Relaxed surfaces of FeGe2 (I4/mcm)

Miller indices refer to the conventional cell with roughly a = 5.9 Å, c = 4.9 Å. A slab's termination, or an adsorbate's site, needn't be the most stable one. Unless it was free, the lattice is the bulk crystal's, which may come from another functional.

A (101) slab (12 Fe and 24 Ge atoms), relaxed in RPBE:
36
Lattice="5.971 0 0 0 7.7763 0 0 0 24.4236" pbc="T T F"
Ge 4.702 1.275 7.142
Ge 1.716 5.164 7.142
Fe 3.03 3.09 7.538
Fe 0.044 6.978 7.538
Ge 1.904 0.793 7.614
Ge 4.889 4.681 7.614
Ge 0.858 3.115 8.843
Ge 3.844 7.004 8.843
Fe 0.002 0.78 9.398
Fe 2.988 4.668 9.398
Ge 3.924 2.296 9.722
Ge 0.938 6.184 9.722
Ge 2.068 0.878 10.861
Ge 5.053 4.766 10.861
Fe 0.001 2.403 11.268
Fe 2.986 6.291 11.268
Ge 5.039 0.006 11.599
Ge 2.054 3.894 11.599
Ge 3.917 2.488 12.825
Ge 0.932 6.377 12.825
Fe 2.985 0.092 13.156
Fe -0.001 3.98 13.156
Ge 0.918 1.617 13.563
Ge 3.903 5.505 13.563
Ge 5.033 0.199 14.701
Ge 2.047 4.087 14.701
Fe 2.983 1.715 15.025
Fe 5.968 5.603 15.025
Ge 5.113 3.268 15.581
Ge 2.127 7.156 15.581
Ge 1.082 1.702 16.81
Ge 4.067 5.59 16.81
Fe 2.941 3.293 16.886
Fe 5.927 7.181 16.886
Ge 4.255 1.219 17.281
Ge 1.269 5.107 17.281

A (101) slab with C added as an adsorbate (1 C, 24 Fe and 48 Ge atoms, net moment 0.7 μB), relaxed in RPBE with the first 36 atoms held:
73
Lattice="5.971 7.7763 0 -5.971 7.7763 0 0 0 24.4236" pbc="T T F"
Ge 1.716 5.164 5.892
Ge -1.269 9.052 5.892
Ge 4.702 9.052 5.892
Ge 1.716 12.94 5.892
Fe 0.044 6.978 6.288
Fe -2.941 10.866 6.288
Fe 3.03 10.866 6.288
Fe 0.044 14.755 6.288
Ge -1.082 4.681 6.364
Ge -4.067 8.569 6.364
Ge 1.904 8.569 6.364
Ge -1.082 12.457 6.364
Ge 0.858 3.115 7.593
Ge -2.127 7.004 7.593
Ge 3.844 7.004 7.593
Ge 0.858 10.892 7.593
Fe 0.002 0.78 8.148
Fe -2.983 4.668 8.148
Fe 2.988 4.668 8.148
Fe 0.002 8.556 8.148
Ge 0.938 6.184 8.472
Ge -2.047 10.072 8.472
Ge 3.924 10.072 8.472
Ge 0.938 13.96 8.472
Ge -0.918 4.766 9.611
Ge -3.903 8.655 9.611
Ge 2.068 8.655 9.611
Ge -0.918 12.543 9.611
Fe 0.001 2.403 10.018
Fe -2.985 6.291 10.018
Fe 2.986 6.291 10.018
Fe 0.001 10.179 10.018
Ge 2.054 3.894 10.349
Ge -0.932 7.783 10.349
Ge 5.039 7.783 10.349
Ge 2.054 11.671 10.349
Ge 0.931 6.372 11.567
Ge -2.053 10.28 11.578
Ge 3.926 10.269 11.585
Ge 0.93 14.135 11.579
Fe 0 3.995 11.922
Fe -2.987 7.851 11.891
Fe 2.991 7.869 11.899
Fe 0.003 11.765 11.91
Ge 0.927 1.63 12.312
Ge -2.065 5.497 12.311
Ge 3.904 5.489 12.303
Ge 0.927 9.394 12.304
Ge -0.931 7.98 13.428
Ge 2.056 4.047 13.526
Ge 5.047 7.997 13.452
Ge 2.044 11.85 13.455
Fe -2.972 9.43 13.721
Fe 0.005 5.621 13.792
Fe 2.984 9.47 13.776
Fe -0.02 13.368 13.809
Ge -3.852 7.149 14.297
Ge 2.067 7.106 14.295
Ge -0.863 11.02 14.309
Ge -0.826 3.275 14.355
Ge -1.894 5.596 15.503
Ge 3.975 5.79 15.538
Ge 1.067 9.477 15.511
Ge 1.134 1.695 15.583
Fe -0.099 7.255 15.649
Fe 2.945 11.057 15.625
Fe -0.013 14.977 15.643
Fe -2.983 11 15.65
Ge -1.777 8.96 16.008
Ge 4.268 9.007 16.038
Ge 1.31 12.891 16.039
C 2.713 4.67 16.648
Ge 1.209 5.871 16.883

A (101) slab with O added as an adsorbate (24 Fe, 48 Ge and 1 O atoms, net moment 0.4 μB), relaxed in RPBE with the first 36 atoms held:
73
Lattice="5.971 7.7763 0 -5.971 7.7763 0 0 0 24.4236" pbc="T T F"
Ge 1.716 5.164 5.892
Ge -1.269 9.052 5.892
Ge 4.702 9.052 5.892
Ge 1.716 12.94 5.892
Fe 0.044 6.978 6.288
Fe -2.941 10.866 6.288
Fe 3.03 10.866 6.288
Fe 0.044 14.755 6.288
Ge -1.082 4.681 6.364
Ge -4.067 8.569 6.364
Ge 1.904 8.569 6.364
Ge -1.082 12.457 6.364
Ge 0.858 3.115 7.593
Ge -2.127 7.004 7.593
Ge 3.844 7.004 7.593
Ge 0.858 10.892 7.593
Fe 0.002 0.78 8.148
Fe -2.983 4.668 8.148
Fe 2.988 4.668 8.148
Fe 0.002 8.556 8.148
Ge 0.938 6.184 8.472
Ge -2.047 10.072 8.472
Ge 3.924 10.072 8.472
Ge 0.938 13.96 8.472
Ge -0.918 4.766 9.611
Ge -3.903 8.655 9.611
Ge 2.068 8.655 9.611
Ge -0.918 12.543 9.611
Fe 0.001 2.403 10.018
Fe -2.985 6.291 10.018
Fe 2.986 6.291 10.018
Fe 0.001 10.179 10.018
Ge 2.054 3.894 10.349
Ge -0.932 7.783 10.349
Ge 5.039 7.783 10.349
Ge 2.054 11.671 10.349
Ge 0.931 6.382 11.571
Ge -2.056 10.249 11.58
Ge 3.923 10.249 11.57
Ge 0.934 14.158 11.584
Fe 0.006 3.975 11.916
Fe -2.987 7.872 11.915
Fe 2.991 7.869 11.905
Fe -0.002 11.753 11.898
Ge 0.921 1.596 12.298
Ge -2.067 5.512 12.312
Ge 3.917 5.514 12.291
Ge 0.928 9.39 12.319
Ge 2.07 4.135 13.437
Ge 2.044 11.858 13.423
Ge 5.032 7.949 13.488
Ge -0.955 7.969 13.465
Fe -0.004 5.609 13.772
Fe -3.014 9.478 13.822
Fe 3.017 9.483 13.8
Fe -0.008 13.356 13.771
Ge -0.94 3.271 14.294
Ge -3.846 7.138 14.321
Ge 2.116 7.156 14.315
Ge -0.858 11.024 14.275
Ge 0.99 2.105 15.465
Ge -1.906 5.573 15.549
Ge 1.041 9.507 15.498
Ge 4.076 5.586 15.564
Fe -0.054 7.184 15.643
Fe -2.975 11.136 15.62
Fe 2.924 11.069 15.632
Fe 0.004 14.847 15.658
Ge 1.239 12.782 15.995
Ge 1.27 5.128 16.064
Ge -1.728 9.015 16.056
Ge 3.971 8.73 16.298
O 0.064 0.964 16.648

A (101) slab (24 Fe and 48 Ge atoms), relaxed in RPBE with the first 36 atoms held:
72
Lattice="5.971 7.7763 0 -5.971 7.7763 0 0 0 24.4236" pbc="T T F"
Ge 1.716 5.164 5.892
Ge -1.269 9.052 5.892
Ge 4.702 9.052 5.892
Ge 1.716 12.94 5.892
Fe 0.044 6.978 6.288
Fe -2.941 10.866 6.288
Fe 3.03 10.866 6.288
Fe 0.044 14.755 6.288
Ge -1.082 4.681 6.364
Ge -4.067 8.569 6.364
Ge 1.904 8.569 6.364
Ge -1.082 12.457 6.364
Ge 0.858 3.115 7.593
Ge -2.127 7.004 7.593
Ge 3.844 7.004 7.593
Ge 0.858 10.892 7.593
Fe 0.002 0.78 8.148
Fe -2.983 4.668 8.148
Fe 2.988 4.668 8.148
Fe 0.002 8.556 8.148
Ge 0.938 6.184 8.472
Ge -2.047 10.072 8.472
Ge 3.924 10.072 8.472
Ge 0.938 13.96 8.472
Ge -0.918 4.766 9.611
Ge -3.903 8.655 9.611
Ge 2.068 8.655 9.611
Ge -0.918 12.543 9.611
Fe 0.001 2.403 10.018
Fe -2.985 6.291 10.018
Fe 2.986 6.291 10.018
Fe 0.001 10.179 10.018
Ge 2.054 3.894 10.349
Ge -0.932 7.783 10.349
Ge 5.039 7.783 10.349
Ge 2.054 11.671 10.349
Ge 0.934 6.376 11.578
Ge -2.053 10.265 11.578
Ge 3.917 10.264 11.575
Ge 0.933 14.153 11.578
Fe -0.001 3.98 11.905
Fe -2.984 7.868 11.907
Fe 2.986 7.869 11.904
Fe 0.002 11.755 11.906
Ge 0.919 1.617 12.314
Ge -2.065 5.505 12.315
Ge 3.906 5.506 12.315
Ge 0.919 9.394 12.315
Ge 2.045 4.089 13.455
Ge -0.94 7.976 13.459
Ge 5.031 7.976 13.456
Ge 2.046 11.861 13.458
Fe 0 5.6 13.779
Fe -2.99 9.494 13.777
Fe 2.981 9.489 13.777
Fe -0.002 13.376 13.778
Ge -0.86 3.262 14.331
Ge 2.128 7.147 14.327
Ge -3.843 7.156 14.333
Ge -0.859 11.043 14.34
Ge 1.079 1.7 15.559
Ge -1.904 5.586 15.563
Ge 4.056 5.593 15.553
Fe -0.041 7.174 15.638
Ge 1.09 9.464 15.567
Fe -3.038 11.073 15.636
Fe 2.945 11.063 15.638
Fe -0.045 14.952 15.636
Ge 1.256 5.1 16.043
Ge -1.717 8.994 16.037
Ge 4.251 8.985 16.038
Ge 1.268 12.878 16.033
